Relaxed surfaces of NiZnIr5Li3 (P1)

Miller indices refer to the conventional cell with roughly a = 5.1 Å, b = 5.3 Å, c = 10.1 Å, alpha = 90.0°, beta = 92.4°, gamma = 74.7°. A slab's termination, or an adsorbate's site, needn't be the most stable one. Unless it was free, the lattice is the bulk crystal's, which may come from another functional.

A (001) slab (20 Ir, 12 Li, 4 Ni and 4 Zn atoms, net moment 2.8 μB), relaxed in r2SCAN with the first 20 atoms held:
40
Lattice="5.0635 0 0 1.3919 5.1622 0 0 0 32.7917" pbc="T T F"
Ir 0.848 1.112 11.544
Ir 1.565 3.678 11.585
Li 2.922 1.91 13.207
Li 3.605 4.538 13.252
Ir 4.811 0.003 13.628
Ir 5.524 2.607 13.657
Ni 1.473 0.926 15.279
Zn 2.12 3.568 15.351
Zn 3.983 1.594 15.528
Ni 4.578 4.245 15.495
Li 0.742 2.489 17.264
Li 1.413 5.081 17.284
Ir 2.618 0.557 17.516
Ir 3.345 3.157 17.528
Ir 4.333 1.484 19.307
Ir 5.049 4.07 19.323
Ir 1.816 2.177 19.544
Ir 2.523 4.762 19.534
Li 2.941 0.474 21.244
Li 3.647 3.07 21.246
Li 1.138 2.408 6.976
Li 1.83 4.988 6.974
Ir 3.025 0.51 7.487
Ir 3.721 3.097 7.486
Ir 4.817 1.41 9.152
Ir 5.519 3.987 9.162
Ir 2.269 2.106 9.431
Ir 2.961 4.691 9.427
Li 3.412 0.398 11.109
Li 4.116 2.995 11.118
Ir 0.381 1.186 21.659
Ir 1.11 3.755 21.683
Li 2.476 1.984 23.313
Li 3.123 4.599 23.284
Ir 4.358 0.066 23.748
Ir 5.077 2.687 23.775
Ni 1.078 0.962 25.263
Ni 4.06 4.347 25.439
Zn 1.684 3.614 25.534
Zn 3.494 1.696 25.608

A (101) slab (30 Ir, 18 Li, 6 Ni and 6 Zn atoms, net moment 3.3 μB), relaxed in r2SCAN with the first 30 atoms held:
60
Lattice="5.3465 0 0 -1.369 11.4333 0 0 0 27.2959" pbc="T T F"
Ir 2.611 3.149 11.425
Ir -0.051 3.154 11.449
Li 1.274 5.367 11.377
Li 3.965 5.366 11.383
Li 1.296 0.83 11.48
Li 3.965 0.8 11.495
Ni 1.277 9.959 11.549
Zn 3.997 10.052 11.527
Li -0.027 7.645 11.589
Li 2.605 7.593 11.589
Ir 3.944 2.292 13.55
Ir 2.612 4.675 13.545
Ni -0.056 9.151 13.537
Ir 1.278 2.279 13.554
Ir -0.07 4.7 13.586
Zn 2.576 9.126 13.653
Ir 1.22 11.373 13.658
Ir 3.919 11.372 13.685
Ir 1.255 6.879 13.837
Ir 3.955 6.9 13.86
Ir 3.929 0.861 15.746
Li -0.064 3.078 15.703
Li 2.592 3.079 15.697
Ir 1.267 0.866 15.769
Zn -0.032 7.764 15.848
Li 3.914 9.946 15.815
Li 1.245 9.976 15.801
Li 3.923 5.305 15.91
Li 1.291 5.357 15.909
Ni 2.596 7.671 15.869
Li 1.498 3.826 7.217
Zn -0.07 1.44 7.307
Ni 2.619 1.422 7.372
Li 1.308 8.405 7.411
Li 3.977 10.123 7.476
Zn 1.266 11.335 9.224
Ir 1.3 2.268 9.318
Ir 3.933 2.274 9.318
Ir -0.06 4.61 9.309
Ir 2.653 4.672 9.331
Ir 1.281 6.864 9.32
Ir 3.949 6.94 9.329
Ni 5.303 0.041 9.409
Ir -0.067 9.141 9.529
Ir 2.63 9.158 9.559
Ni 1.262 6.839 17.747
Ir 3.935 2.407 17.844
Ir 5.267 0.003 17.869
Ir 1.254 2.385 17.881
Ir 1.229 11.419 17.866
Ir -0.046 4.609 18.007
Ir 2.56 4.599 18.021
Ir 2.541 9.04 18.028
Zn 3.913 6.809 18.127
Ir -0.095 9.046 18.058
Li 1.238 0.924 19.996
Li 3.939 0.952 19.975
Li 1.339 7.513 20.03
Ir 3.885 10.044 20.016
Ir 1.23 10.133 20.059

A (10-1) slab (30 Ir, 18 Li, 6 Ni and 6 Zn atoms, net moment 2.9 μB), relaxed in r2SCAN with the first 20 atoms held:
60
Lattice="5.3465 0 0 1.2674 11.0312 0 0 0 27.0484" pbc="T T F"
Li 2.592 10.342 11.638
Li 5.283 10.346 11.643
Ir 1.306 2.177 11.982
Ir 4.005 2.208 11.981
Zn 5.366 4.303 12.54
Ni 2.646 4.261 12.626
Ir 2.589 6.793 12.829
Ir 5.288 6.814 12.847
Ir 1.267 9.023 13.416
Ir 3.929 9.001 13.406
Ir 2.663 0.579 13.528
Ir 5.328 0.626 13.534
Li 3.974 2.823 14.504
Li 1.342 2.854 14.463
Ni 1.313 5.317 14.494
Zn 3.945 5.392 14.586
Li 2.614 7.603 15.256
Li 5.283 7.595 15.289
Ir 2.596 10.128 15.41
Ir 5.262 10.132 15.398
Li 1.275 8.504 7.173
Li 3.948 8.51 7.189
Ir 0.04 0.284 7.632
Ir 2.694 0.309 7.65
Zn 4.089 2.482 7.846
Ni 1.375 2.372 8.149
Ir 1.266 4.873 8.437
Ir 3.937 4.909 8.461
Ir 2.593 7.032 8.9
Ir 5.286 7.033 8.906
Ir 2.622 9.676 9.091
Ir 5.299 9.713 9.081
Li 2.661 0.907 10.034
Li 5.355 1.005 9.969
Ni 5.331 3.468 10.033
Zn 2.638 3.44 10.114
Li 1.306 5.632 10.808
Li 3.959 5.62 10.845
Ir 1.281 8.137 10.915
Ir 3.937 8.134 10.897
Li 2.644 1.228 16.101
Li 5.335 1.236 16.104
Ir 2.613 4.179 16.396
Ir 5.326 4.205 16.423
Zn 1.302 6.243 17.051
Ni 3.965 6.177 17.148
Ir 3.923 8.789 17.331
Ir 1.251 8.806 17.369
Ir 1.31 2.596 17.88
Ir 3.978 2.567 17.865
Ir 2.58 10.972 17.947
Ir 5.253 10.959 17.944
Ni 2.601 7.329 18.79
Li 2.679 4.666 18.981
Zn 5.248 7.238 18.983
Li 5.32 4.037 19.567
Ir 2.646 1.289 19.724
Ir 5.32 1.282 19.736
Li 1.25 9.671 19.849
Li 3.888 9.656 19.805

A (100) slab (30 Ir, 18 Li, 6 Ni and 6 Zn atoms, net moment 2.4 μB), relaxed in r2SCAN with the first 24 atoms held:
60
Lattice="5.3465 0 0 -0.0508 10.1144 0 0 0 28.994" pbc="T T F"
Li 1.291 9.53 12.044
Li 3.923 9.483 12.066
Ir 2.589 3.67 12.322
Ir 5.288 3.681 12.347
Li 2.592 7.38 12.825
Li 5.283 7.381 12.831
Ni 1.313 1.609 13.162
Zn 3.945 1.637 13.278
Ir 1.267 5.41 13.836
Ir 3.929 5.395 13.817
Ir 2.574 9.798 14.403
Ir 5.273 9.827 14.415
Li 2.614 3.322 14.857
Li 5.283 3.301 14.883
Ir 1.248 7.72 15.108
Ir 3.93 7.68 15.081
Zn 1.337 1.342 15.844
Ni 3.965 1.267 15.903
Ir 2.596 5.518 16.113
Ir 5.262 5.527 16.104
Li 2.609 9.306 16.928
Li 5.242 9.26 16.95
Ir 3.907 3.447 17.206
Ir 1.26 3.458 17.231
Li 0.044 0.409 7.079
Ir 1.299 3.907 7.633
Ir 3.94 3.922 7.624
Li 1.283 7.619 8.003
Li 3.939 7.631 8.01
Zn 2.642 1.795 8.262
Ni 5.284 2.08 8.568
Ir 2.616 5.614 8.949
Ir 5.289 5.63 8.962
Ir 1.247 10.039 9.446
Ir 3.956 10.059 9.474
Li 1.335 3.507 10.053
Li 3.922 3.498 10.065
Ir 2.603 7.94 10.2
Ir 5.275 7.98 10.214
Ni 2.642 1.441 11.013
Zn 0.018 1.521 11.001
Ir 1.281 5.742 11.221
Ir 3.94 5.751 11.212
Li 3.9 7.124 17.636
Li 1.257 7.129 17.659
Ni 2.621 1.421 18.032
Zn 5.267 1.482 18.183
Ir 2.577 5.147 18.732
Ir 5.249 5.13 18.709
Ir 1.256 9.699 19.317
Ir 3.875 9.699 19.295
Ir 5.22 7.566 19.749
Ir 2.583 7.581 19.81
Li 1.243 3.162 19.924
Li 3.935 3.174 19.902
Ni 5.288 1.001 20.708
Zn 2.623 1.084 20.865
Ir 1.217 5.642 20.905
Ir 3.921 5.642 20.895
Li 1.1 8.347 21.85
